Relaxed structures: amorphous Ge45S33Te22

A learned potential made each cell by melting and quenching, and DFT then relaxed it at 0 K.

A cell of the glass, with its volume free (Ge45S33Te22), relaxed in r2SCAN+rVV10:
100
Lattice="13.8916 0 0 0 13.8916 0 0 0 13.8916" pbc="T T T"
Te 5.077 0.587 0.396
S 12.103 1.277 0.459
S 7.538 6.295 0.461
Ge 3.527 11.779 0.593
Ge 13.573 11.156 1.047
Ge 6.85 2.35 1.18
S 10.105 3.855 1.189
Te 0.589 8.728 1.19
Te 11.207 7.674 1.329
Ge 7.497 8.422 1.487
Ge 9.349 5.914 1.662
S 7.563 11.461 1.899
Te 1.426 12.95 1.895
Ge 3.98 4.326 1.998
Ge 4.977 8.287 1.955
Te 13.788 4.553 2.075
Ge 13.527 1.834 2.212
S 8.305 1.13 2.388
Te 11.352 11.407 2.389
S 6.114 3.898 2.65
S 2.84 2.541 2.971
Te 4.007 10.541 3.019
Ge 9.701 2.742 3.059
Te 3.224 6.574 3.141
Ge 5.969 12.598 3.07
S 11.502 1.503 3.753
S 8.683 6.303 3.812
Ge 4.612 1.714 4.504
Ge 1.965 4.059 4.705
Ge 12.388 10.722 4.688
Ge 9.266 4.417 4.812
S 0.709 10.535 4.832
Te 7.419 13.12 5.336
S 11.424 4.787 5.448
Ge 5.473 5.201 5.37
Te 6.659 8.982 5.535
S 3.258 13.792 5.518
Ge 0.859 13.599 5.572
Ge 11.977 2.643 5.682
Te 11.487 8.477 5.892
S 11.235 12.263 5.909
S 3.928 3.456 6.046
Ge 3.986 9.98 6.331
Te 0.513 2.406 6.545
Te 7.565 3.87 6.625
Ge 7.696 11.015 6.783
S 10.507 1.722 7.064
Te 1.356 6.703 7.059
Ge 1.359 10.554 7.07
Ge 10.235 10.578 7.178
Ge 4.623 13.829 7.511
S 5.043 6.188 7.598
Ge 7.285 7.105 7.607
S 0.773 12.66 7.743
Ge 3.604 7.956 7.791
Ge 13.475 8.701 7.834
S 4.493 11.434 8.103
Ge 11.693 13.541 8.296
Ge 7.546 1.177 8.822
Ge 10.842 3.403 8.865
S 10.308 7.152 9.072
Ge 6.685 11.367 9.06
Ge 1.484 4.818 9.166
S 6.905 9.017 9.192
S 9.43 13.483 9.162
Te 2.846 0.578 9.49
Te 11.602 10.796 9.467
Ge 12.501 7.275 9.716
S 8.786 2.909 9.935
S 13.244 5.166 9.94
Te 4.363 2.77 10.23
Te 12.538 1.561 10.342
Ge 3.542 8.039 10.274
Te 6.972 5.735 10.55
Ge 9.132 11.009 10.806
S 2.786 6.017 10.945
S 7.057 0.135 10.988
Ge 9.253 6.894 11.044
Ge 5.9 8.047 11.003
Te 2.012 10.002 10.952
Ge 9.693 0.941 11.175
S 12.65 8.192 11.751
Ge 5.971 1.769 12.024
S 10.359 5.319 12.153
S 9.206 8.88 12.181
S 6.196 11.155 12.417
Te 13.299 12.032 12.494
S 1.475 1.78 12.848
Ge 13.19 2.423 12.778
Ge 6.931 9.097 12.996
Te 10.04 12.354 13.027
Ge 1.725 13.435 12.992
S 7.487 3.118 13.072
Ge 12.092 6.435 13.08
Ge 13.89 4.753 13.348
Ge 2.23 6.016 13.339
Ge 2.444 9.744 13.535
S 3.827 4.295 13.714
S 4.139 8.254 13.692
Ge 7.418 12.523 13.793

A cell of the glass, with its volume free (Ge45S33Te22), relaxed in r2SCAN+rVV10:
100
Lattice="13.9757 0 0 0 13.9757 0 0 0 13.9757" pbc="T T T"
S 1.933 4.396 0.06
Te 6.648 5.719 0.091
Ge 1.441 13.118 0.149
S 10.682 2.876 0.196
Ge 4.415 11.141 0.835
Te 6.455 1.606 0.875
Ge 1.13 9.089 0.896
S 13.172 12.909 0.851
Ge 13.021 2.939 0.997
S 8.162 12.185 0.987
Ge 10.678 0.753 1.292
S 1.899 1.141 1.267
Ge 6.058 13.014 1.294
Ge 10.327 4.911 1.405
S 5.47 9.246 1.583
Ge 11.286 9.884 1.626
Te 9.269 8.29 1.822
S 12.695 5.119 2.006
Te 2.269 11.491 2.245
Ge 3.97 4.893 2.356
S 13.111 8.839 2.438
Ge 8.54 1.409 2.541
Te 2.343 7.227 2.642
S 12.357 1.507 2.887
Ge 8.53 10.797 2.931
S 10.781 11.622 2.883
Te 9.181 3.775 3.651
Ge 5.612 13.142 3.77
Ge 4.859 2.491 3.93
S 2.637 3.652 3.864
S 5.746 5.886 3.901
S 3.808 0.432 4.116
Ge 13.148 4.676 4.279
Ge 9.457 7.355 4.543
Ge 13.082 10.155 4.483
Ge 4.651 7.841 4.645
Te 7.677 0.357 4.824
Ge 11.473 2.561 4.769
S 5.234 11.202 4.803
Ge 1.121 6.478 4.864
S 11.538 6.199 5
Ge 7.416 10.91 5.613
Te 11.124 13.575 5.738
S 0.292 8.466 5.764
Te 10.661 9.517 5.755
Ge 5.947 5.196 6.246
S 5.072 2.998 6.349
Ge 2.798 3.67 6.31
Te 1.818 11.872 6.298
Te 6.961 8.303 6.37
S 0.448 1.273 6.533
Te 3.27 6.413 6.71
Ge 13.595 13.102 6.729
Ge 12.28 7.527 6.862
Ge 2.778 0.362 7.092
Te 8.733 2.598 7.482
Te 13.418 4.654 7.633
Ge 6.811 11.803 7.891
S 5.875 13.817 7.919
Ge 11.22 0.395 8.256
Ge 13.105 2.134 8.269
S 9.582 5.961 8.63
S 12.828 12.804 8.813
S 8.769 11.707 9.046
Ge 7.169 8.504 9.136
Te 4.915 10.132 9.07
Ge 7.006 1.34 9.323
Te 1.218 7.884 9.42
Ge 9.585 3.898 9.537
S 2.388 0.088 9.554
S 2.397 3.503 9.631
Te 11.216 9.391 9.739
Ge 9.181 13.84 9.673
Te 5.855 6.26 9.781
Ge 0.951 1.816 9.945
Ge 4.062 1.863 10.082
Ge 12.831 5.252 10.136
Ge 10.871 6.877 10.225
S 11.534 3.408 10.608
Ge 13.479 9.014 10.97
S 8.17 3.564 11.285
Ge 1.001 5.996 11.295
Ge 5.461 10.819 11.523
Ge 7.638 5.716 11.608
Te 0.54 11.276 11.643
Te 6.435 13.165 11.905
S 0.266 1.706 12.08
S 9.554 6.824 12.065
Te 10.461 13.737 12.123
Ge 3.321 5.282 12.309
S 6.797 9.147 12.293
S 4.005 1.757 12.416
Ge 8.639 11.682 12.576
S 3.6 10.827 12.743
Te 13.334 7.325 12.987
Ge 12.411 12.034 12.953
S 3.295 7.541 13.134
Ge 2.07 2.275 13.36
S 11.217 10.153 13.392
Ge 5.402 7.983 13.678

A cell of the glass, with its volume free (Ge45S33Te22), relaxed in r2SCAN+rVV10:
100
Lattice="13.9002 0 0 0 13.9002 0 0 0 13.9002" pbc="T T T"
Te 13.817 2.399 0.126
S 2.479 13.66 0.065
Te 3.312 9.616 0.177
Ge 2.32 7.072 0.342
Ge 9.268 10.777 0.427
S 7.364 3.956 0.555
Ge 10.423 8.439 0.73
Ge 11.251 13.702 0.701
S 6.47 7.448 0.916
Ge 0.673 0.226 1.263
S 13.163 12.416 1.282
Te 12.433 5.818 1.563
Te 6.243 0.55 1.678
S 9.707 12.339 2.077
Te 4.089 2.169 2.207
S 2.684 6.296 2.397
S 11.464 1.455 2.9
S 0.425 9.172 2.931
Ge 3.895 10.008 2.871
S 2.658 11.826 2.973
Ge 9.089 5.478 3.218
S 8.525 3.044 3.321
S 0.992 0.595 3.544
Ge 12.848 7.563 3.486
Te 10.424 8.576 3.502
Ge 2.35 8.162 3.59
Te 6.315 10.354 3.832
Ge 11.393 11.432 3.783
Te 6.422 5.844 3.907
Ge 6.552 13.098 3.912
Te 0.073 3.94 4.13
Ge 12.699 13.743 4.072
Ge 10.029 1.895 4.622
Ge 5.049 2.193 4.575
Ge 7.079 3.559 5.029
Ge 2.323 12.672 5.125
Ge 8.708 13.676 5.209
S 4.939 0.038 5.3
Ge 0.102 6.244 5.305
S 10.029 5.529 5.467
S 2.075 7.313 5.631
S 9.942 11.869 5.626
Ge 1.128 2.326 5.937
Ge 5.532 8.203 5.898
Te 13.787 11.123 5.879
Te 3.546 3.677 6.092
S 12.474 0.887 6.214
Ge 11.285 3.575 6.175
Te 3.6 10.484 6.8
Ge 8.262 4.808 6.88
Te 7.837 8.776 7.084
S 7.808 0.239 7.24
Te 11.513 8.158 7.508
Ge 13.229 13.108 7.45
Te 13.432 6.092 7.838
Ge 4.311 1.851 8.046
S 9.693 3.443 8.062
Ge 1.275 9.691 8.095
Ge 0.679 3.435 8.174
Te 4.703 6.736 8.207
S 1.4 13.761 8.22
Ge 7.869 11.988 8.339
S 6.187 3.294 8.38
Ge 7.469 6.623 8.598
Ge 5.24 11.213 8.781
Ge 8.062 2 9.198
S 10.763 10.814 9.316
S 2.645 3.006 9.455
Ge 1.55 11.806 9.532
Ge 12.062 12.575 9.57
S 13.29 2.533 9.745
Ge 4.768 8.909 9.771
Ge 12.201 9.048 10.03
S 10.793 0.434 10.201
Ge 1.247 1.255 10.343
Ge 5.93 4.4 10.612
Ge 1.97 6.06 10.565
S 7.392 12.714 10.553
Te 9.982 7.554 10.712
Te 3.809 12.503 10.66
S 8.325 3.937 10.948
Ge 11.464 5.165 10.877
Te 2.358 8.787 10.853
S 13.748 12.284 11.041
S 6.307 8.28 11.339
Ge 9.227 13.411 11.528
S 13.714 6.059 11.693
S 5.509 2.297 11.758
Ge 7.495 2.698 12.63
S 10.447 11.854 12.652
Ge 2.226 1.773 12.82
Te 3.365 5.271 12.791
S 10.805 4.737 13.054
Ge 6.906 5.82 13.126
Ge 9.393 6.515 13.116
S 8.794 0.965 13.198
Ge 5.848 9.014 13.398
Te 12.598 9.436 13.47
Ge 13.778 7.156 13.68
Te 6.763 11.356 13.885

A cell of the glass, with its volume free (Ge45S33Te22), relaxed in r2SCAN+rVV10:
100
Lattice="14.1595 0 0 0 14.1595 0 0 0 14.1595" pbc="T T T"
S 3.255 4.234 0.189
Te 5.973 9.344 0.314
Ge 10.929 6.344 0.414
Ge 7.12 4.774 0.504
S 9.74 2.329 0.674
S 10.101 8.847 0.762
Ge 10.364 0.034 0.876
Ge 7.33 2.235 1.086
Te 4.11 7.571 1.444
S 12.574 0.992 1.66
Te 13.882 7.432 1.788
Ge 1.883 12.683 1.785
Ge 4.394 13.425 1.935
Ge 0.245 3.891 2.042
Ge 7.975 8.732 2.038
Te 12.106 11.46 1.996
S 7.725 6.317 2.138
S 4.666 1.382 2.479
S 1.954 10.615 2.724
Ge 13.783 13.487 2.651
Ge 14.012 9.781 2.848
S 8.109 0.033 3.048
S 12.122 4.207 3.092
Ge 8.241 11.834 3.108
S 0.882 1.942 3.335
Ge 5.651 6.085 3.325
S 7.527 3.005 3.4
S 1.692 5.083 3.687
Te 5.525 11.817 3.668
Ge 9.453 1.793 3.877
Ge 12.137 1.942 3.938
Ge 6.205 1.003 4.266
Ge 0.319 6.917 4.362
S 5.902 8.066 4.566
Ge 11.873 11.714 4.705
S 13.373 13.432 4.89
Ge 1.441 3.261 5.046
Ge 12.622 5.355 5.035
S 9.332 7.594 5.136
Te 13.154 9.469 5.34
S 3.48 2.62 5.617
Te 9.585 12.128 5.72
Ge 7.301 7.197 6.037
S 6.948 4.967 6.182
Ge 10.596 6.17 6.319
Ge 1.617 11.124 6.296
S 3.104 9.226 6.422
Te 9.442 1.816 6.574
Te 13.645 3.56 6.702
Ge 8.996 4.341 7.005
S 3.485 12.661 6.961
Ge 4.913 10.671 7.34
Ge 3.505 2.564 7.869
Te 5.948 1.809 8.182
Te 11.611 7.7 8.236
Te 2.864 5.053 8.362
Te 6.744 8.005 8.41
S 1.899 1.177 8.581
Ge 2.52 8.583 8.637
Ge 9.604 9.764 8.585
Te 0.359 10.413 8.755
Ge 3.045 13.443 9.034
Ge 6.041 5.42 9.127
Te 10.956 12.084 9.171
Te 8.61 4.364 9.546
S 3.954 10.309 9.519
S 6.68 12.374 9.573
Ge 5.252 14.101 9.893
S 11.881 4.446 10.114
Ge 10.483 6.298 10.398
Ge 1.621 11.98 10.44
Te 13.935 13.904 10.694
S 0.595 3.015 11.046
Ge 2.758 5.089 10.966
Ge 5.857 10.655 11.035
Te 8.876 9.238 11.172
Te 4.773 6.797 11.512
Ge 12.083 12.307 11.52
S 8.193 1.094 11.618
Ge 8.859 13.023 11.554
Ge 13.396 4.616 11.721
Te 0.882 6.626 11.839
Ge 6.031 0.909 12.025
S 5.73 3.139 12.026
S 4.337 12.125 12.28
Ge 3.512 3.205 12.376
S 2.884 1.101 12.501
Ge 10.373 3.13 12.582
S 10.941 13.92 12.646
S 12.013 7.253 12.671
S 12.674 10.508 12.703
Ge 2.289 10.875 12.726
Ge 0.537 1.429 12.808
Te 8.798 5.515 12.837
Ge 10.842 9.148 12.787
S 12.372 4.078 13.653
S 1.151 12.598 13.831
Ge 5.528 13.352 13.823
Ge 4.913 5.721 13.954
Te 7.763 12.083 14.101

A cell of the glass, with its volume free (Ge45S33Te22), relaxed in r2SCAN+rVV10:
100
Lattice="14.0976 0 0 0 14.0976 0 0 0 14.0976" pbc="T T T"
S 7.565 1.377 0.122
S 3.651 2.381 0.188
Te 9.495 10.239 0.216
S 3.951 12.83 0.365
Te 0.54 5.592 0.649
Ge 7.135 7.917 0.673
S 10.767 2.847 0.894
Ge 0.212 8.336 0.872
Ge 1.664 1.651 0.981
Te 0.457 11.579 0.999
Ge 10.456 12.414 1.161
Ge 11.458 5.979 1.597
Ge 2.186 13.41 1.653
Te 8.753 5.639 2.449
Ge 4.289 6.058 2.36
Ge 3.794 9.62 2.404
S 13.199 0.464 2.533
Ge 12.531 12.391 2.469
Ge 11.216 1.463 2.611
Te 12.213 8.387 2.666
S 1.22 2.98 2.807
Ge 1.84 6.193 2.792
S 1.717 8.479 2.784
Te 9.264 13.857 3.043
Ge 5.15 0.079 3.193
Te 5.437 3.835 3.232
S 5.104 7.903 3.269
Te 6.598 11.838 3.615
Ge 8.732 3.095 3.73
S 2.928 13.429 3.756
Ge 12.078 5.051 3.866
S 8.888 9.11 3.906
S 11.205 2.888 4.384
Ge 8.745 7.044 4.616
Ge 0.347 5.533 4.692
Ge 1.817 2.249 4.884
Ge 11.915 11.785 4.852
Ge 4.815 10.259 5.314
Te 0.302 10.781 5.28
S 5.689 0.792 5.453
Ge 6.436 4.63 5.566
Ge 12.47 8.282 5.633
Ge 10.029 10.071 5.772
S 8.317 3.533 5.949
S 6.914 6.783 5.906
Ge 8.056 11.648 5.899
Ge 4.052 2.252 5.981
Te 10.837 6.125 6
S 12.246 13.749 6.024
S 1.319 4.11 6.056
S 0.305 7.178 6.183
S 6.645 10.046 6.841
Ge 1.437 12.582 6.832
Ge 1.062 0.908 6.922
S 4.869 4.095 7.035
Ge 3.744 11.739 6.991
Te 8.464 13.488 7.706
Te 3.111 9.234 7.765
Ge 13.269 9.835 7.778
Ge 6.041 0.492 7.935
S 3.086 1.392 7.852
Ge 12.427 12.948 8.114
S 11.285 11.076 8.25
S 13.242 3.789 8.657
S 0.339 11.995 8.756
S 4.804 12.591 8.824
Ge 13.933 1.717 9.046
Ge 6.64 11.101 9.106
S 12.18 6.733 9.337
S 12.039 0.508 9.495
Ge 0.243 7.927 9.499
S 8.927 5.092 9.659
Te 9.109 9.026 9.693
Ge 4.779 9.352 9.841
Te 5.362 6.765 9.915
Te 6.293 2.443 10.46
Ge 7.858 6.919 10.527
Te 2.827 4.059 10.636
Ge 12.707 4.778 10.703
Ge 11.213 8.079 10.927
Ge 1.386 1.933 11.098
S 2.831 0.195 11.286
Ge 8.415 3.678 11.294
Te 1.134 6.06 11.44
S 10.068 2.181 11.492
Te 13.309 9.411 11.572
Te 7.573 12.614 11.594
Te 2.887 9.757 11.698
Ge 6.471 0.676 12.364
S 10.72 6.904 12.766
Ge 8.435 6.768 12.888
Ge 4.122 0.537 13.103
S 6.235 9.515 13.132
Te 13.938 1.942 13.216
S 8.035 4.582 13.285
S 10.824 13.631 13.4
Ge 9.712 1.444 13.564
Te 4.82 6.346 13.863
Ge 4.088 9 13.899
Ge 7.101 11.551 14.086

A cell of the glass, with its volume free (Ge45S33Te22), relaxed in r2SCAN+rVV10:
100
Lattice="13.9724 0 0 0 13.9724 0 0 0 13.9724" pbc="T T T"
Ge 2.962 0.403 0.011
Te 11.955 3.02 0.224
Ge 10.39 11.594 0.248
Ge 2.244 7.17 0.369
S 9.112 8.14 0.693
S 7.993 11.287 0.684
S 8.142 2.475 0.819
Ge 8.114 4.781 0.765
Ge 4.204 10.897 0.932
S 1.386 5.422 1.447
Ge 12.948 5.813 1.425
Ge 5.848 5.616 1.466
Te 4.406 3.437 1.631
S 2.7 12.634 1.69
Ge 13.935 10.037 2.072
S 5.878 13.91 2.079
Te 2.517 9.096 2.183
Ge 8.133 9.49 2.166
Ge 6.51 2.032 2.331
S 9.738 5.28 2.255
Ge 11.507 1.734 2.396
S 6.018 8.927 2.598
Te 10.809 13.169 2.601
Ge 3.811 0.141 3.235
Ge 13.498 12.495 3.157
Te 12.741 7.98 3.341
Ge 9.793 3.305 3.424
Ge 6.26 6.812 3.581
Te 13.761 1.922 3.789
Ge 13.089 4.627 3.779
Ge 3.077 4.123 4.017
Te 9.626 9.92 4.247
Ge 1.202 7.18 4.514
Te 7.413 2.824 4.616
S 4.189 6.28 4.555
S 6.74 12.109 4.734
S 3.559 10.27 5.002
Ge 4.512 12.35 5.04
S 11.119 4.331 5.09
Ge 8.187 7.046 5.331
Te 12.909 11.11 5.415
S 0.459 5.169 5.505
Te 4.551 2.672 5.813
Ge 7.586 10.398 5.864
S 6.539 8.509 6.224
Ge 12.57 2.762 6.293
Te 10.803 0.624 6.398
S 7.224 5.268 6.674
S 0.942 0.086 6.778
Ge 4.789 5.254 6.794
Te 0.47 8.44 6.869
Ge 2.492 10.075 6.953
Ge 12.872 13.066 7.08
S 4.364 13.044 7.233
Ge 2.268 12.409 7.629
Te 9.911 7.74 7.745
S 7.502 1.014 7.89
S 8.166 11.265 7.883
S 3.783 8.926 8.382
S 2.09 3.09 8.572
Ge 9.586 1.127 8.838
Ge 8.108 5.848 8.783
Ge 0.099 1.958 8.948
Te 10.072 3.903 8.97
S 13.284 5.721 8.956
Ge 1.493 6.972 8.98
Ge 8.526 9.43 9.173
S 12.611 12.548 9.252
Ge 5.107 10.368 9.637
Ge 6.366 0.618 9.768
S 2.043 12.134 9.818
Te 5.272 5.111 9.881
S 6.63 8.583 9.973
Ge 0.447 13.704 10.182
Ge 9.681 12.726 10.324
Ge 3.03 3.955 10.373
Ge 11.793 7.303 10.358
Te 0.138 8.957 10.397
Ge 3.815 0.513 10.554
S 7.303 12.717 10.849
Ge 13.658 4.94 11.016
S 13.295 2.737 11.113
Te 10.026 9.97 11.329
S 7.359 2.04 11.39
Ge 9.642 3.124 11.556
S 1.773 5.375 11.636
S 3.655 2.467 11.903
Ge 5.953 3.936 12.237
Te 8.464 5.533 12.229
S 12.323 6.021 12.36
Te 3.183 10.429 12.392
S 4.55 13.422 12.549
Te 10.325 13.858 12.713
Ge 1.177 8.821 12.786
Ge 7.359 0.045 12.91
Te 0.372 13.599 12.861
Ge 7.83 9.337 13.044
Ge 0.469 2.348 13.287
Te 4.718 6.877 13.42
S 13.423 9.831 13.837
